Relaxed surfaces of Ni3Mo2Cu2O10 (R-3m)

Miller indices refer to the conventional cell with roughly a = 6.0 Å, c = 24.5 Å. A slab's termination, or an adsorbate's site, needn't be the most stable one. Unless it was free, the lattice is the bulk crystal's, which may come from another functional.

A (0001) slab with H2O added as an adsorbate (4 Cu, 2 H, 4 Mo, 6 Ni and 21 O atoms), relaxed in r2SCAN+U with the first 6 atoms held:
37
Lattice="5.9874 0 0 0 10.3705 0 0 0 21.8119" pbc="T T F"
O 0.693 0.384 6.191
O 2.291 5.561 6.191
Cu 2.219 1.303 7.008
Cu 0.764 6.48 7.007
Mo 0.12 0.027 7.833
Mo 2.866 5.208 7.833
O 4.399 4.34 8.185
O 4.567 9.531 8.168
O 5.975 1.623 8.614
O 1.542 4.289 8.595
O 3.011 6.808 8.618
O 0.025 6.907 8.641
O 1.464 9.493 8.591
O 2.93 1.708 8.672
Ni 4.439 2.624 9.568
Ni 5.945 5.196 9.63
Ni 4.51 7.79 9.573
Ni 3.015 10.353 9.629
Ni 1.509 7.763 9.724
Ni 1.483 2.561 9.767
O 5.907 3.475 10.57
O 3.047 8.653 10.644
O 4.517 0.876 10.715
O 0.004 8.748 10.693
O 3 3.541 10.835
O 1.531 6.031 10.908
O 4.458 6.045 10.866
O 1.392 0.859 11.18
Mo 3.005 5.206 11.501
Mo 5.851 10.344 11.486
Cu 0.148 3.751 12.326
Cu 3.759 9.063 12.3
O 5.275 9.968 13.126
O 2.98 5.179 13.243
H 1.564 4.626 13.943
O 0.674 4.185 14.069
H 0.082 4.817 14.493

A (0001) slab with H2O added as an adsorbate (4 Cu, 2 H, 4 Mo, 6 Ni and 21 O atoms), relaxed in r2SCAN+U with the first 6 atoms held:
37
Lattice="5.9874 0 0 0 10.3705 0 0 0 21.8119" pbc="T T F"
O 0.693 0.384 6.191
O 2.291 5.561 6.191
Cu 2.219 1.303 7.008
Cu 0.764 6.48 7.007
Mo 0.12 0.027 7.833
Mo 2.866 5.208 7.833
O 4.589 9.497 8.084
O 4.403 4.337 8.155
O 1.494 9.5 8.55
O 5.956 1.633 8.609
O 2.935 1.713 8.646
O 1.506 4.322 8.58
O 3.011 6.786 8.656
O 0.04 6.941 8.671
Ni 4.44 2.632 9.489
Ni 4.513 7.89 9.537
Ni 2.906 0.056 9.745
Ni 1.484 2.562 9.691
Ni 5.986 5.275 9.689
Ni 1.484 7.833 9.76
O 5.934 3.502 10.523
O 3.035 8.675 10.641
O 5.954 9.001 10.606
O 3.001 3.605 10.668
O 4.426 0.975 10.764
O 4.468 6.063 10.892
O 1.542 6.051 11.048
O 1.434 0.889 11.077
H 5.893 3.271 11.474
Mo 3.042 5.182 11.492
Mo 5.811 0.167 11.563
Cu 3.84 8.987 12.271
O 5.686 2.162 12.869
O 5.344 9.792 13.119
Cu 4.417 3.44 13.239
O 3.201 4.822 13.233
H 0.409 2.165 13.519

A (0001) slab with NH3 added as an adsorbate (4 Cu, 3 H, 4 Mo, 1 N, 6 Ni and 20 O atoms), relaxed in r2SCAN+U with the first 6 atoms held:
38
Lattice="5.9874 0 0 0 10.3705 0 0 0 21.8119" pbc="T T F"
O 0.693 0.384 6.191
O 2.291 5.561 6.191
Cu 2.219 1.303 7.008
Cu 0.764 6.48 7.007
Mo 0.12 0.027 7.833
Mo 2.866 5.208 7.833
O 4.4 4.337 8.175
O 4.563 9.534 8.172
O 5.979 1.623 8.611
O 1.547 4.288 8.598
O 3.011 6.807 8.619
O 0.027 6.908 8.644
O 1.461 9.493 8.596
O 2.931 1.706 8.673
Ni 4.438 2.628 9.561
Ni 5.95 5.196 9.627
Ni 4.51 7.782 9.579
Ni 3.029 10.345 9.613
Ni 1.51 7.758 9.731
Ni 1.49 2.562 9.774
O 5.911 3.47 10.556
O 3.046 8.653 10.644
O 4.523 0.873 10.708
O 0.005 8.747 10.705
O 2.997 3.531 10.853
O 1.52 6.03 10.924
O 4.454 6.04 10.861
O 1.391 0.861 11.195
Mo 3.002 5.203 11.512
Mo 5.854 10.346 11.489
Cu 0.007 3.79 12.317
Cu 3.751 9.077 12.296
O 5.266 9.987 13.136
O 3.015 5.192 13.243
N 0.223 4.318 14.101
H 1.148 4.75 14.168
H 5.493 4.997 14.337
H 0.166 3.561 14.773

A (0001) slab with NH3 added as an adsorbate (4 Cu, 3 H, 4 Mo, 1 N, 6 Ni and 20 O atoms), relaxed in r2SCAN+U with the first 6 atoms held:
38
Lattice="5.9874 0 0 0 10.3705 0 0 0 21.8119" pbc="T T F"
O 0.693 0.384 6.191
O 2.291 5.561 6.191
Cu 2.219 1.303 7.008
Cu 0.764 6.48 7.007
Mo 0.12 0.027 7.833
Mo 2.866 5.208 7.833
O 4.4 4.337 8.174
O 4.562 9.535 8.17
O 5.979 1.622 8.612
O 1.547 4.288 8.599
O 3.009 6.808 8.618
O 0.027 6.908 8.644
O 1.461 9.492 8.594
O 2.931 1.706 8.672
Ni 4.437 2.628 9.562
Ni 5.951 5.197 9.628
Ni 4.509 7.782 9.578
Ni 3.031 10.343 9.609
Ni 1.507 7.758 9.732
Ni 1.49 2.562 9.775
O 5.911 3.47 10.556
O 3.045 8.654 10.642
O 4.518 0.874 10.709
O 0.003 8.75 10.703
O 2.994 3.531 10.855
O 1.518 6.033 10.93
O 4.452 6.041 10.854
O 1.384 0.865 11.199
Mo 3.001 5.205 11.512
Mo 5.849 10.348 11.49
Cu 5.965 3.801 12.316
Cu 3.746 9.079 12.295
O 5.26 9.987 13.136
O 3.024 5.196 13.242
N 0.123 4.346 14.104
H 1.011 4.84 14.205
H 5.34 4.975 14.315
H 0.102 3.588 14.777

A (0001) slab (4 Cu, 4 Mo, 6 Ni and 20 O atoms), relaxed in r2SCAN+U with the first 6 atoms held:
34
Lattice="5.9874 0 0 0 10.3705 0 0 0 21.8119" pbc="T T F"
O 0.693 0.384 6.191
O 2.291 5.561 6.191
Cu 2.219 1.303 7.008
Cu 0.764 6.48 7.007
Mo 0.12 0.027 7.833
Mo 2.866 5.208 7.833
O 4.402 4.337 8.154
O 4.568 9.526 8.157
O 5.981 1.627 8.615
O 1.529 4.305 8.602
O 2.996 6.814 8.609
O 1.457 9.491 8.596
O 2.93 1.717 8.664
O 0.062 6.901 8.666
Ni 4.464 2.633 9.538
Ni 4.514 7.813 9.534
Ni 2.998 0.003 9.643
Ni 0.004 5.196 9.666
Ni 1.469 2.567 9.775
Ni 1.521 7.756 9.77
O 5.921 3.484 10.65
O 3.056 8.668 10.64
O 4.522 0.894 10.709
O 2.986 3.568 10.698
O 4.446 6.078 10.71
O 0.002 8.755 10.695
O 1.571 6.042 11.145
O 1.409 0.862 11.155
Mo 3.11 5.172 11.474
Mo 5.86 10.359 11.473
Cu 5.21 3.903 12.306
Cu 3.759 9.09 12.299
O 3.68 4.824 13.118
O 5.288 10.006 13.116
